Relaxed structures from a DFT study of Ar on Ru's site at the prismatic ⟨a⟩ edge dislocation in Ru (P63/mmc)

They can include metastable forms and reference structures, such as a clean host or a free molecule. Learned potentials proposed many of the starting structures, and made any amorphous part.

The defect in the dipole's cell (ArRu647), relaxed in PBEsol with the first 426 atoms held:
648
Lattice="36.5623 0 0 1.2785 27.9945 0 0 0 8.4954" pbc="T T T"
Ru 24.765 1.202 0.001
Ru 27.54 1.221 0.001
Ru 21.99 1.262 0.001
Ru 30.333 1.317 0.001
Ru 19.19 1.385 0.001
Ru 33.139 1.44 0.001
Ru 16.396 1.511 0.001
Ru 13.59 1.647 0.001
Ru 26.142 3.534 0.001
Ru 20.654 3.629 0.001
Ru 23.401 3.554 0.001
Ru 28.887 3.576 0.001
Ru 17.89 3.741 0.001
Ru 31.65 3.666 0.001
Ru 34.426 3.784 0.001
Ru 0.657 3.914 0.001
Ru 15.121 3.865 0.001
Ru 12.313 3.998 0.001
Ru 3.474 4.056 0.001
Ru 9.509 4.143 0.001
Ru 6.395 4.243 0.001
Ru 22.066 5.915 0.001
Ru 24.777 5.869 0.001
Ru 27.488 5.876 0.001
Ru 30.207 5.932 0.001
Ru 19.352 6 0.001
Ru 32.933 6.026 0.001
Ru 16.627 6.112 0.001
Ru 35.669 6.143 0.001
Ru 13.882 6.231 0.001
Ru 1.887 6.271 0.001
Ru 4.671 6.44 0
Ru 8.126 6.424 0.002
Ru 11.076 6.373 0.001
Ru 23.445 8.224 0.001
Ru 26.122 8.202 0.002
Ru 28.802 8.229 0.001
Ru 20.774 8.295 0.001
Ru 31.477 8.304 0.001
Ru 18.115 8.397 0.001
Ru 34.137 8.417 0.001
Ru 15.479 8.521 0.001
Ru 36.764 8.554 0.001
Ru 2.775 8.739 0.001
Ru 12.884 8.674 0.001
Ru 5.314 8.927 0
Ru 10.343 8.872 0.001
Ru 7.816 8.973 0
Ru 24.787 10.545 0.002
Ru 27.44 10.544 0.001
Ru 22.142 10.601 0.001
Ru 30.089 10.6 0.002
Ru 19.509 10.702 0.001
Ru 32.725 10.705 0.001
Ru 16.89 10.828 0.001
Ru 35.343 10.842 0.001
Ru 1.378 11.002 0.001
Ru 14.286 10.968 0.001
Ru 11.699 11.111 0
Ru 23.478 12.915 0.002
Ru 26.106 12.871 0.002
Ru 28.738 12.902 0.002
Ru 20.863 13.015 0.002
Ru 31.356 13.002 0.001
Ru 18.256 13.143 0.001
Ru 33.964 13.14 0.001
Ru 15.657 13.281 0.001
Ru 24.801 15.219 0.002
Ru 27.408 15.195 0.002
Ru 22.201 15.318 0.001
Ru 30.01 15.296 0.002
Ru 32.605 15.429 0.001
Ru 19.609 15.453 0.001
Ru 17.01 15.596 0.001
Ru 26.113 17.502 0.002
Ru 23.556 17.621 0.002
Ru 28.656 17.57 0.002
Ru 31.23 17.734 0.002
Ru 20.979 17.776 0.001
Ru 18.384 17.911 0.001
Ru 24.909 19.923 0.001
Ru 22.401 20.035 0.002
Ru 27.337 19.977 0.003
Ru 29.827 19.96 0.001
Ru 19.825 20.2 0.001
Ru 32.367 20.16 0.001
Ru 17.189 20.329 0.001
Ru 24.338 22.386 0.001
Ru 27.632 22.355 0.001
Ru 30.596 22.431 0.001
Ru 21.509 22.469 0.001
Ru 18.721 22.591 0.001
Ru 26.011 24.479 0.002
Ru 28.972 24.601 0.001
Ru 23.066 24.681 0.001
Ru 20.261 24.809 0.001
Ru 31.834 24.757 0.001
Ru 17.467 24.945 0.001
Ru 24.633 26.893 0.001
Ru 27.444 26.863 0.001
Ru 21.782 27.03 0.001
Ru 30.282 26.962 0.001
Ru 33.114 27.098 0.001
Ru 18.981 27.157 0.001
Ru 16.175 27.292 0.001
Ru 26.152 0.435 2.125
Ru 23.372 0.461 2.125
Ru 28.958 0.516 2.125
Ru 20.559 0.578 2.125
Ru 31.766 0.639 2.125
Ru 17.763 0.703 2.125
Ru 14.957 0.839 2.125
Ru 34.579 0.771 2.125
Ru 12.157 0.965 2.125
Ru 22.014 2.82 2.125
Ru 24.768 2.768 2.125
Ru 27.522 2.782 2.125
Ru 19.245 2.928 2.125
Ru 30.288 2.863 2.125
Ru 16.472 3.05 2.125
Ru 33.07 2.978 2.125
Ru 35.86 3.106 2.125
Ru 2.108 3.243 2.125
Ru 13.678 3.187 2.125
Ru 10.872 3.315 2.124
Ru 4.968 3.399 2.125
Ru 7.934 3.515 2.124
Ru 23.413 5.112 2.125
Ru 26.134 5.093 2.125
Ru 28.861 5.13 2.125
Ru 20.689 5.183 2.125
Ru 31.595 5.213 2.125
Ru 17.957 5.288 2.125
Ru 34.339 5.323 2.125
Ru 0.541 5.446 2.125
Ru 15.217 5.404 2.125
Ru 12.43 5.527 2.125
Ru 3.346 5.568 2.125
Ru 6.318 5.638 2.125
Ru 9.603 5.611 2.124
Ru 24.779 7.427 2.125
Ru 27.469 7.432 2.125
Ru 22.092 7.472 2.125
Ru 30.161 7.484 2.125
Ru 19.414 7.556 2.125
Ru 32.845 7.577 2.125
Ru 16.748 7.666 2.125
Ru 35.508 7.695 2.125
Ru 1.57 7.84 2.125
Ru 14.112 7.795 2.125
Ru 4.108 8.04 2.125
Ru 6.596 8.019 2.122
Ru 11.534 7.96 2.124
Ru 9.025 8.075 2.125
Ru 23.453 9.779 2.125
Ru 26.115 9.755 2.125
Ru 28.778 9.782 2.125
Ru 20.803 9.855 2.125
Ru 31.433 9.858 2.125
Ru 18.169 9.961 2.125
Ru 34.069 9.974 2.125
Ru 15.552 10.085 2.125
Ru 36.681 10.11 2.125
Ru 12.957 10.219 2.124
Ru 2.706 10.267 2.124
Ru 10.38 10.374 2.124
Ru 24.786 12.099 2.125
Ru 27.429 12.095 2.126
Ru 22.152 12.162 2.125
Ru 30.068 12.155 2.125
Ru 19.533 12.269 2.125
Ru 32.691 12.267 2.125
Ru 16.926 12.399 2.125
Ru 35.298 12.409 2.125
Ru 14.328 12.541 2.125
Ru 26.103 14.41 2.126
Ru 28.726 14.444 2.126
Ru 23.483 14.462 2.125
Ru 20.877 14.573 2.125
Ru 31.336 14.554 2.125
Ru 18.28 14.714 2.125
Ru 33.936 14.703 2.125
Ru 15.679 14.852 2.125
Ru 27.396 16.73 2.126
Ru 24.816 16.764 2.125
Ru 29.973 16.85 2.126
Ru 22.238 16.884 2.125
Ru 19.65 17.027 2.125
Ru 32.559 16.998 2.125
Ru 17.046 17.167 2.125
Ru 26.119 19.024 2.126
Ru 23.592 19.123 2.125
Ru 28.622 19.073 2.126
Ru 21.052 19.321 2.125
Ru 31.161 19.262 2.125
Ru 18.457 19.474 2.125
Ru 22.864 21.622 2.125
Ru 25.816 21.575 2.124
Ru 29.276 21.558 2.126
Ru 32.054 21.729 2.125
Ru 20.056 21.765 2.125
Ru 17.312 21.883 2.125
Ru 27.551 23.753 2.124
Ru 24.431 23.853 2.125
Ru 30.466 23.945 2.125
Ru 21.627 23.997 2.125
Ru 18.818 24.131 2.125
Ru 26.044 26.086 2.125
Ru 23.173 26.223 2.125
Ru 28.871 26.155 2.125
Ru 20.35 26.348 2.125
Ru 31.738 26.294 2.125
Ru 17.544 26.485 2.125
Ru 24.765 1.202 4.249
Ru 27.54 1.221 4.249
Ru 21.99 1.262 4.249
Ru 30.333 1.317 4.249
Ru 19.19 1.385 4.249
Ru 33.139 1.44 4.249
Ru 16.396 1.511 4.249
Ru 13.59 1.647 4.249
Ru 26.142 3.534 4.249
Ru 20.654 3.629 4.249
Ru 23.401 3.554 4.249
Ru 28.887 3.576 4.249
Ru 17.89 3.741 4.249
Ru 31.65 3.666 4.249
Ru 34.426 3.784 4.249
Ru 0.657 3.914 4.249
Ru 15.121 3.864 4.249
Ru 12.313 3.998 4.249
Ru 3.474 4.056 4.248
Ru 9.509 4.143 4.249
Ru 6.395 4.243 4.249
Ru 22.066 5.915 4.249
Ru 24.777 5.869 4.249
Ru 27.488 5.876 4.249
Ru 30.207 5.932 4.249
Ru 19.352 6 4.249
Ru 32.933 6.026 4.249
Ru 16.627 6.112 4.249
Ru 35.669 6.143 4.249
Ru 13.882 6.231 4.248
Ru 1.887 6.271 4.248
Ru 4.671 6.439 4.248
Ru 8.126 6.424 4.25
Ru 11.076 6.373 4.249
Ru 23.445 8.224 4.249
Ru 26.122 8.202 4.249
Ru 28.802 8.229 4.249
Ru 20.774 8.295 4.249
Ru 31.477 8.304 4.249
Ru 18.115 8.397 4.249
Ru 34.137 8.417 4.249
Ru 15.479 8.521 4.249
Ru 36.764 8.554 4.249
Ru 2.775 8.739 4.248
Ru 12.884 8.674 4.248
Ru 5.314 8.927 4.248
Ru 10.343 8.872 4.249
Ru 7.816 8.973 4.247
Ru 24.787 10.545 4.249
Ru 27.44 10.544 4.249
Ru 22.142 10.601 4.249
Ru 30.089 10.6 4.249
Ru 19.509 10.702 4.249
Ru 32.725 10.705 4.249
Ru 16.89 10.828 4.249
Ru 35.343 10.842 4.249
Ru 1.378 11.002 4.248
Ru 14.286 10.968 4.249
Ru 11.699 11.111 4.248
Ru 23.478 12.915 4.249
Ru 26.106 12.871 4.249
Ru 28.738 12.902 4.249
Ru 20.863 13.015 4.249
Ru 31.356 13.002 4.249
Ru 18.256 13.143 4.249
Ru 33.964 13.14 4.249
Ru 15.657 13.281 4.249
Ru 24.801 15.219 4.25
Ru 27.408 15.195 4.249
Ru 22.201 15.318 4.249
Ru 30.01 15.296 4.249
Ru 32.605 15.429 4.249
Ru 19.609 15.453 4.249
Ru 17.01 15.596 4.249
Ru 26.113 17.502 4.25
Ru 23.556 17.621 4.249
Ru 28.656 17.57 4.25
Ru 31.23 17.734 4.249
Ru 20.979 17.776 4.249
Ru 18.384 17.911 4.249
Ru 24.909 19.923 4.249
Ru 22.401 20.035 4.249
Ru 29.827 19.96 4.249
Ru 19.825 20.2 4.249
Ru 32.367 20.16 4.249
Ru 17.189 20.329 4.249
Ru 24.338 22.386 4.249
Ru 27.632 22.355 4.248
Ru 30.596 22.431 4.249
Ru 21.509 22.469 4.249
Ru 18.721 22.591 4.249
Ru 26.011 24.479 4.25
Ru 28.972 24.601 4.249
Ru 23.066 24.681 4.249
Ru 20.261 24.809 4.249
Ru 31.834 24.757 4.249
Ru 17.467 24.945 4.249
Ru 24.633 26.893 4.249
Ru 27.444 26.863 4.249
Ru 21.782 27.03 4.249
Ru 30.282 26.962 4.249
Ru 33.114 27.098 4.249
Ru 18.981 27.157 4.249
Ru 16.175 27.292 4.249
Ru 27.337 19.977 4.251
Ru 26.152 0.435 6.373
Ru 23.372 0.461 6.373
Ru 28.958 0.516 6.373
Ru 20.559 0.578 6.373
Ru 31.766 0.639 6.373
Ru 17.763 0.703 6.373
Ru 14.957 0.839 6.372
Ru 34.579 0.771 6.373
Ru 12.157 0.965 6.373
Ru 22.014 2.82 6.373
Ru 24.768 2.768 6.373
Ru 27.522 2.782 6.373
Ru 19.245 2.928 6.373
Ru 30.288 2.863 6.373
Ru 16.472 3.05 6.373
Ru 33.07 2.978 6.373
Ru 35.86 3.106 6.372
Ru 2.108 3.243 6.372
Ru 13.678 3.187 6.373
Ru 10.872 3.315 6.372
Ru 4.968 3.399 6.372
Ru 7.934 3.515 6.372
Ru 23.413 5.112 6.373
Ru 26.134 5.093 6.373
Ru 28.861 5.13 6.373
Ru 20.689 5.183 6.373
Ru 31.595 5.213 6.373
Ru 17.957 5.288 6.373
Ru 34.339 5.323 6.372
Ru 0.541 5.446 6.372
Ru 15.217 5.404 6.373
Ru 12.43 5.527 6.373
Ru 3.346 5.568 6.373
Ru 6.318 5.638 6.373
Ru 9.602 5.611 6.372
Ru 24.779 7.427 6.373
Ru 27.469 7.432 6.373
Ru 22.092 7.472 6.373
Ru 30.161 7.484 6.373
Ru 19.414 7.556 6.373
Ru 32.845 7.577 6.372
Ru 16.748 7.666 6.373
Ru 35.508 7.695 6.373
Ru 1.57 7.84 6.373
Ru 14.112 7.795 6.372
Ru 4.108 8.04 6.372
Ru 6.596 8.019 6.37
Ru 11.534 7.96 6.372
Ru 9.025 8.075 6.372
Ru 23.453 9.779 6.373
Ru 26.115 9.755 6.373
Ru 28.778 9.782 6.373
Ru 20.803 9.855 6.373
Ru 31.433 9.858 6.373
Ru 18.169 9.961 6.373
Ru 34.069 9.974 6.373
Ru 15.552 10.085 6.372
Ru 36.681 10.11 6.372
Ru 12.957 10.219 6.372
Ru 2.706 10.267 6.372
Ru 10.38 10.374 6.372
Ru 24.786 12.099 6.373
Ru 27.429 12.095 6.373
Ru 22.152 12.162 6.373
Ru 30.068 12.155 6.373
Ru 19.533 12.269 6.373
Ru 32.691 12.267 6.373
Ru 16.926 12.399 6.372
Ru 35.298 12.409 6.372
Ru 14.328 12.541 6.372
Ru 26.103 14.41 6.373
Ru 28.726 14.444 6.373
Ru 23.483 14.462 6.373
Ru 20.877 14.573 6.373
Ru 31.336 14.554 6.373
Ru 18.28 14.714 6.372
Ru 33.936 14.703 6.373
Ru 15.679 14.852 6.372
Ru 27.396 16.73 6.373
Ru 24.816 16.764 6.373
Ru 29.973 16.85 6.373
Ru 22.238 16.884 6.373
Ru 19.65 17.027 6.373
Ru 32.559 16.998 6.373
Ru 17.046 17.167 6.372
Ru 26.119 19.024 6.374
Ru 23.592 19.123 6.373
Ru 28.622 19.073 6.373
Ru 21.052 19.321 6.373
Ru 31.161 19.262 6.373
Ru 18.457 19.474 6.373
Ru 22.864 21.622 6.372
Ru 25.816 21.575 6.371
Ru 29.276 21.558 6.373
Ru 32.054 21.729 6.372
Ru 20.056 21.765 6.373
Ru 17.312 21.883 6.372
Ru 27.551 23.753 6.372
Ru 24.431 23.853 6.372
Ru 30.466 23.945 6.373
Ru 21.627 23.997 6.372
Ru 18.818 24.131 6.372
Ru 26.044 26.086 6.373
Ru 23.173 26.223 6.373
Ru 28.871 26.155 6.373
Ru 20.35 26.348 6.372
Ru 31.738 26.294 6.373
Ru 17.544 26.485 6.372
Ru 35.947 1.573 0.001
Ru 2.2 1.709 0.001
Ru 5.069 1.847 0.001
Ru 10.77 1.774 0.001
Ru 7.9 1.913 0.001
Ru 3.964 11.148 0
Ru 9.12 11.23 0.001
Ru 6.54 11.265 0
Ru 36.561 13.294 0.001
Ru 2.599 13.441 0.001
Ru 13.061 13.419 0.001
Ru 5.209 13.548 0.001
Ru 10.455 13.529 0.001
Ru 7.835 13.582 0.001
Ru 35.199 15.588 0.001
Ru 1.243 15.726 0.001
Ru 14.405 15.724 0.001
Ru 3.865 15.833 0.001
Ru 11.787 15.828 0.001
Ru 6.507 15.898 0.001
Ru 9.154 15.887 0.001
Ru 33.815 17.888 0.001
Ru 15.77 18.033 0.001
Ru 36.426 18.023 0.002
Ru 2.496 18.133 0.002
Ru 13.137 18.138 0.001
Ru 5.154 18.197 0.001
Ru 7.827 18.223 0.002
Ru 10.492 18.209 0.001
Ru 34.987 20.303 0.002
Ru 1.081 20.424 0.002
Ru 14.528 20.438 0.001
Ru 3.76 20.516 0.002
Ru 11.856 20.525 0.002
Ru 6.466 20.562 0.002
Ru 9.175 20.572 0.001
Ru 33.398 22.553 0.001
Ru 15.982 22.707 0.001
Ru 36.155 22.677 0.002
Ru 2.341 22.785 0.002
Ru 13.256 22.813 0.001
Ru 5.062 22.883 0.002
Ru 7.818 22.919 0.002
Ru 10.527 22.883 0.002
Ru 34.64 24.894 0.002
Ru 37.426 25.024 0.002
Ru 3.639 25.146 0.002
Ru 14.696 25.067 0.001
Ru 6.416 25.23 0.002
Ru 9.182 25.24 0.002
Ru 11.93 25.178 0.001
Ru 35.923 27.229 0.001
Ru 2.167 27.365 0.002
Ru 13.381 27.418 0.001
Ru 4.979 27.489 0.001
Ru 10.573 27.539 0.001
Ru 7.789 27.568 0.002
Ru 0.822 0.905 2.125
Ru 3.657 1.042 2.124
Ru 6.499 1.14 2.124
Ru 9.311 1.106 2.125
Ru 5.28 10.428 2.124
Ru 7.822 10.493 2.124
Ru 1.33 12.569 2.125
Ru 3.926 12.702 2.125
Ru 11.736 12.675 2.124
Ru 6.529 12.8 2.125
Ru 9.136 12.775 2.125
Ru 36.532 14.856 2.124
Ru 2.577 14.989 2.126
Ru 13.075 14.977 2.124
Ru 5.197 15.09 2.121
Ru 7.831 15.12 2.121
Ru 10.461 15.073 2.126
Ru 35.152 17.155 2.124
Ru 1.204 17.287 2.125
Ru 14.431 17.291 2.124
Ru 3.839 17.387 2.12
Ru 9.158 17.439 2.118
Ru 11.803 17.387 2.125
Ru 6.496 17.462 2.128
Ru 33.732 19.445 2.125
Ru 15.824 19.597 2.125
Ru 36.356 19.581 2.127
Ru 2.445 19.69 2.116
Ru 5.11 19.743 2.07
Ru 13.17 19.699 2.127
Ru 7.839 19.767 2.068
Ru 10.507 19.766 2.115
Ru 34.831 21.854 2.126
Ru 14.588 21.994 2.125
Ru 37.562 21.975 2.122
Ru 3.74 22.058 2.126
Ru 9.15 22.118 2.126
Ru 11.877 22.083 2.121
Ru 6.447 22.163 2.062
Ru 33.282 24.086 2.125
Ru 36.072 24.216 2.126
Ru 2.283 24.335 2.121
Ru 16.051 24.254 2.125
Ru 5.041 24.442 2.115
Ru 10.543 24.444 2.121
Ru 13.288 24.367 2.126
Ru 7.805 24.484 2.114
Ru 34.551 26.429 2.125
Ru 14.751 26.611 2.125
Ru 37.361 26.56 2.126
Ru 3.598 26.691 2.126
Ru 11.951 26.734 2.126
Ru 6.399 26.789 2.124
Ru 9.18 26.804 2.126
Ru 35.946 1.574 4.249
Ru 2.201 1.708 4.249
Ru 5.07 1.847 4.249
Ru 10.771 1.776 4.249
Ru 7.898 1.912 4.249
Ru 3.964 11.149 4.248
Ru 9.12 11.231 4.248
Ru 6.541 11.267 4.248
Ru 36.561 13.296 4.249
Ru 2.598 13.439 4.249
Ru 13.06 13.422 4.248
Ru 5.207 13.548 4.248
Ru 10.455 13.528 4.248
Ru 7.837 13.581 4.248
Ru 35.199 15.589 4.249
Ru 1.241 15.723 4.249
Ru 14.405 15.725 4.249
Ru 11.79 15.824 4.249
Ru 3.87 15.854 4.25
Ru 6.507 15.893 4.249
Ru 9.15 15.907 4.249
Ru 33.816 17.888 4.249
Ru 15.769 18.033 4.249
Ru 36.423 18.02 4.249
Ru 2.496 18.136 4.249
Ru 13.141 18.135 4.249
Ru 5.128 18.151 4.25
Ru 7.854 18.174 4.248
Ru 10.491 18.212 4.249
Ru 34.986 20.303 4.249
Ru 1.103 20.419 4.25
Ru 14.53 20.438 4.249
Ru 3.695 20.501 4.249
Ru 11.834 20.519 4.249
Ru 9.245 20.557 4.25
Ru 33.4 22.553 4.249
Ru 15.981 22.707 4.249
Ru 36.153 22.675 4.249
Ru 2.336 22.79 4.25
Ru 13.259 22.811 4.249
Ru 10.532 22.887 4.25
Ru 5.01 22.956 4.249
Ru 7.868 23.002 4.25
Ru 34.642 24.894 4.249
Ru 37.423 25.025 4.249
Ru 3.66 25.139 4.249
Ru 14.694 25.067 4.249
Ru 6.415 25.224 4.25
Ru 9.161 25.231 4.249
Ru 11.931 25.18 4.249
Ru 35.924 27.229 4.249
Ru 2.165 27.366 4.249
Ru 13.38 27.418 4.249
Ru 4.978 27.494 4.249
Ru 10.576 27.541 4.249
Ru 7.79 27.574 4.249
Ar 6.491 20.721 4.253
Ru 0.822 0.905 6.373
Ru 3.658 1.042 6.374
Ru 6.498 1.14 6.374
Ru 9.311 1.106 6.373
Ru 5.28 10.428 6.372
Ru 7.823 10.493 6.372
Ru 1.33 12.568 6.373
Ru 3.926 12.702 6.372
Ru 11.736 12.676 6.372
Ru 6.529 12.8 6.371
Ru 9.136 12.775 6.371
Ru 36.532 14.856 6.374
Ru 2.577 14.989 6.371
Ru 13.075 14.977 6.373
Ru 5.198 15.09 6.376
Ru 7.831 15.12 6.376
Ru 10.461 15.072 6.371
Ru 35.153 17.155 6.374
Ru 1.204 17.286 6.374
Ru 14.431 17.291 6.374
Ru 3.84 17.387 6.379
Ru 9.157 17.439 6.378
Ru 11.803 17.387 6.373
Ru 6.497 17.461 6.371
Ru 33.732 19.445 6.373
Ru 15.824 19.597 6.373
Ru 36.356 19.581 6.372
Ru 2.446 19.689 6.383
Ru 5.11 19.741 6.43
Ru 13.17 19.699 6.371
Ru 7.84 19.766 6.431
Ru 10.508 19.766 6.384
Ru 34.831 21.854 6.373
Ru 1 21.974 6.377
Ru 14.588 21.994 6.372
Ru 3.74 22.057 6.373
Ru 9.15 22.118 6.373
Ru 11.877 22.083 6.376
Ru 6.447 22.163 6.437
Ru 33.282 24.086 6.373
Ru 36.072 24.215 6.372
Ru 2.284 24.334 6.378
Ru 16.05 24.254 6.373
Ru 5.042 24.441 6.384
Ru 10.543 24.444 6.378
Ru 13.288 24.366 6.372
Ru 7.806 24.483 6.385
Ru 34.551 26.429 6.373
Ru 14.75 26.611 6.372
Ru 37.361 26.56 6.372
Ru 3.598 26.691 6.373
Ru 11.951 26.734 6.372
Ru 6.399 26.789 6.374
Ru 9.18 26.804 6.372

The defect in the perfect supercell (ArRu255), relaxed in PBEsol with the first 38 atoms held:
256
Lattice="21.528 0 0 10.764 18.6438 0 0 0 8.4954" pbc="T T T"
Ru 10.762 1.553 0
Ru 10.762 6.214 0
Ru 9.417 8.544 0
Ru 12.108 8.544 0
Ru 16.144 10.874 0
Ru 26.908 10.874 0
Ru 20.181 13.205 0
Ru 22.872 13.205 0
Ru 21.526 15.535 0
Ru 10.766 3.108 2.124
Ru 10.766 7.769 2.124
Ru 6.729 10.1 2.124
Ru 14.802 10.1 2.124
Ru 18.839 12.43 2.124
Ru 21.53 12.43 2.124
Ru 24.221 12.43 2.124
Ru 20.184 14.761 2.124
Ru 22.875 14.761 2.124
Ru 21.53 17.091 2.124
Ru 10.762 1.553 4.248
Ru 10.762 6.214 4.248
Ru 9.417 8.544 4.248
Ru 12.108 8.544 4.248
Ru 16.144 10.874 4.248
Ru 26.908 10.874 4.248
Ru 20.181 13.205 4.248
Ru 22.872 13.205 4.248
Ru 21.526 15.535 4.248
Ru 10.766 3.108 6.372
Ru 10.766 7.769 6.372
Ru 6.729 10.1 6.372
Ru 14.802 10.1 6.372
Ru 18.839 12.43 6.372
Ru 21.53 12.43 6.372
Ru 24.221 12.43 6.372
Ru 20.184 14.761 6.372
Ru 22.875 14.761 6.372
Ru 21.53 17.091 6.372
Ru 5.37 1.548 0.001
Ru 16.154 1.547 0.001
Ru 18.739 1.548 0
Ru 2.773 1.551 0.002
Ru 8.079 1.553 0.001
Ru 13.444 1.553 0.001
Ar 21.485 1.558 0.016
Ru 4.042 3.887 0.001
Ru 6.733 3.883 0.001
Ru 9.416 3.883 0
Ru 12.108 3.883 0.001
Ru 14.791 3.883 0.001
Ru 17.481 3.886 0.001
Ru 20.138 3.967 0.001
Ru 22.917 3.961 0.002
Ru 5.384 6.22 0.001
Ru 8.071 6.214 0
Ru 13.453 6.213 0.001
Ru 16.141 6.218 0.001
Ru 18.845 6.208 0.001
Ru 21.528 6.223 0.001
Ru 24.207 6.209 0.001
Ru 6.725 8.543 0
Ru 14.799 8.543 0
Ru 17.485 8.551 0.001
Ru 20.179 8.553 0.001
Ru 22.874 8.554 0
Ru 25.567 8.55 0.001
Ru 8.071 10.875 0.001
Ru 10.762 10.874 0.001
Ru 13.453 10.875 0.001
Ru 18.836 10.875 0.001
Ru 21.526 10.876 0
Ru 24.217 10.875 0
Ru 9.413 13.199 0
Ru 12.111 13.2 0.001
Ru 14.802 13.199 0.001
Ru 17.49 13.205 0.001
Ru 25.562 13.205 0
Ru 28.25 13.197 0.001
Ru 10.761 15.527 0.001
Ru 13.452 15.547 0.001
Ru 16.151 15.53 0.001
Ru 18.836 15.535 0.001
Ru 24.216 15.535 0
Ru 26.9 15.528 0.001
Ru 29.599 15.546 0.001
Ru 12.155 17.793 0.001
Ru 30.895 17.785 0
Ru 14.807 17.864 0.001
Ru 17.499 17.863 0
Ru 20.18 17.865 0.001
Ru 22.871 17.865 0
Ru 25.553 17.862 0.001
Ru 28.243 17.86 0.001
Ru 4.054 0.774 2.134
Ru 6.737 0.779 2.123
Ru 9.422 0.778 2.125
Ru 12.11 0.778 2.124
Ru 14.793 0.778 2.124
Ru 17.477 0.775 2.136
Ru 2.684 3.103 2.122
Ru 5.388 3.111 2.129
Ru 8.076 3.109 2.124
Ru 13.455 3.109 2.124
Ru 16.144 3.111 2.129
Ru 18.85 3.102 2.124
Ru 4.043 5.441 2.129
Ru 6.731 5.44 2.123
Ru 9.422 5.44 2.124
Ru 12.111 5.44 2.124
Ru 14.8 5.439 2.124
Ru 17.489 5.441 2.128
Ru 20.178 5.455 2.135
Ru 22.88 5.455 2.134
Ru 5.385 7.77 2.124
Ru 8.076 7.77 2.124
Ru 13.456 7.77 2.124
Ru 16.147 7.77 2.124
Ru 18.834 7.776 2.123
Ru 21.53 7.781 2.124
Ru 24.226 7.776 2.123
Ru 9.421 10.099 2.124
Ru 12.111 10.099 2.124
Ru 17.491 10.1 2.125
Ru 20.184 10.104 2.125
Ru 22.876 10.104 2.126
Ru 25.568 10.101 2.125
Ru 8.075 12.429 2.124
Ru 10.765 12.428 2.123
Ru 13.457 12.429 2.124
Ru 16.147 12.428 2.125
Ru 26.911 12.429 2.124
Ru 9.421 14.756 2.129
Ru 12.111 14.757 2.128
Ru 14.805 14.754 2.123
Ru 17.496 14.758 2.125
Ru 25.563 14.758 2.125
Ru 28.253 14.753 2.124
Ru 10.766 17.104 2.123
Ru 13.467 17.079 2.135
Ru 16.157 17.086 2.124
Ru 18.842 17.09 2.126
Ru 24.217 17.09 2.125
Ru 26.902 17.085 2.126
Ru 29.593 17.078 2.135
Ru 1.38 0.762 2.184
Ru 20.152 0.757 2.184
Ru 21.534 3.146 2.184
Ru 2.709 1.558 4.249
Ru 5.391 1.555 4.249
Ru 8.076 1.553 4.248
Ru 13.447 1.553 4.248
Ru 16.133 1.554 4.248
Ru 18.817 1.554 4.248
Ru 4.037 3.885 4.248
Ru 6.731 3.885 4.248
Ru 9.418 3.883 4.248
Ru 12.106 3.883 4.248
Ru 14.793 3.885 4.249
Ru 17.488 3.884 4.249
Ru 20.169 3.898 4.249
Ru 22.886 3.898 4.249
Ru 5.384 6.217 4.248
Ru 8.072 6.214 4.247
Ru 13.452 6.214 4.248
Ru 16.14 6.216 4.248
Ru 18.828 6.222 4.25
Ru 21.526 6.227 4.248
Ru 24.225 6.222 4.249
Ru 6.727 8.545 4.248
Ru 14.798 8.545 4.248
Ru 17.488 8.548 4.249
Ru 20.18 8.549 4.249
Ru 22.873 8.55 4.248
Ru 25.566 8.548 4.248
Ru 8.071 10.873 4.248
Ru 10.762 10.873 4.248
Ru 13.454 10.873 4.248
Ru 18.835 10.877 4.248
Ru 21.526 10.876 4.248
Ru 24.218 10.876 4.248
Ru 9.415 13.2 4.249
Ru 12.108 13.2 4.248
Ru 14.801 13.201 4.248
Ru 17.491 13.204 4.248
Ru 25.561 13.203 4.248
Ru 28.251 13.2 4.248
Ru 10.762 15.533 4.249
Ru 13.457 15.526 4.25
Ru 16.148 15.533 4.249
Ru 18.836 15.534 4.248
Ru 24.215 15.534 4.248
Ru 26.904 15.531 4.248
Ru 29.595 15.525 4.248
Ru 12.114 17.848 4.25
Ru 30.937 17.849 4.249
Ru 14.81 17.86 4.248
Ru 17.495 17.864 4.248
Ru 20.183 17.866 4.248
Ru 22.869 17.865 4.248
Ru 25.557 17.864 4.248
Ru 28.241 17.858 4.249
Ru 21.528 1.553 4.251
Ru 1.381 0.762 6.315
Ru 20.154 0.758 6.316
Ru 21.534 3.146 6.314
Ru 4.054 0.776 6.363
Ru 6.737 0.779 6.373
Ru 9.421 0.778 6.372
Ru 12.11 0.778 6.372
Ru 14.794 0.778 6.374
Ru 17.477 0.774 6.363
Ru 2.683 3.103 6.376
Ru 5.389 3.111 6.369
Ru 8.076 3.108 6.373
Ru 13.455 3.108 6.373
Ru 16.144 3.11 6.368
Ru 18.851 3.101 6.375
Ru 4.043 5.442 6.369
Ru 6.732 5.44 6.373
Ru 9.421 5.44 6.372
Ru 12.11 5.439 6.372
Ru 14.801 5.439 6.373
Ru 17.489 5.44 6.369
Ru 20.18 5.454 6.363
Ru 22.882 5.454 6.363
Ru 5.385 7.77 6.373
Ru 8.076 7.769 6.372
Ru 13.456 7.769 6.372
Ru 16.147 7.77 6.373
Ru 18.835 7.776 6.373
Ru 21.531 7.78 6.373
Ru 24.226 7.776 6.373
Ru 9.421 10.098 6.372
Ru 12.111 10.099 6.372
Ru 17.492 10.1 6.372
Ru 20.184 10.104 6.372
Ru 22.877 10.104 6.371
Ru 25.567 10.1 6.372
Ru 8.074 12.429 6.372
Ru 10.766 12.429 6.373
Ru 13.457 12.43 6.373
Ru 16.147 12.429 6.372
Ru 26.911 12.428 6.372
Ru 9.42 14.757 6.368
Ru 12.11 14.756 6.369
Ru 14.806 14.754 6.373
Ru 17.496 14.758 6.372
Ru 25.564 14.758 6.371
Ru 28.253 14.753 6.374
Ru 10.765 17.104 6.375
Ru 13.467 17.081 6.364
Ru 16.158 17.087 6.373
Ru 18.843 17.09 6.371
Ru 24.217 17.09 6.371
Ru 26.901 17.085 6.372
Ru 29.592 17.079 6.363
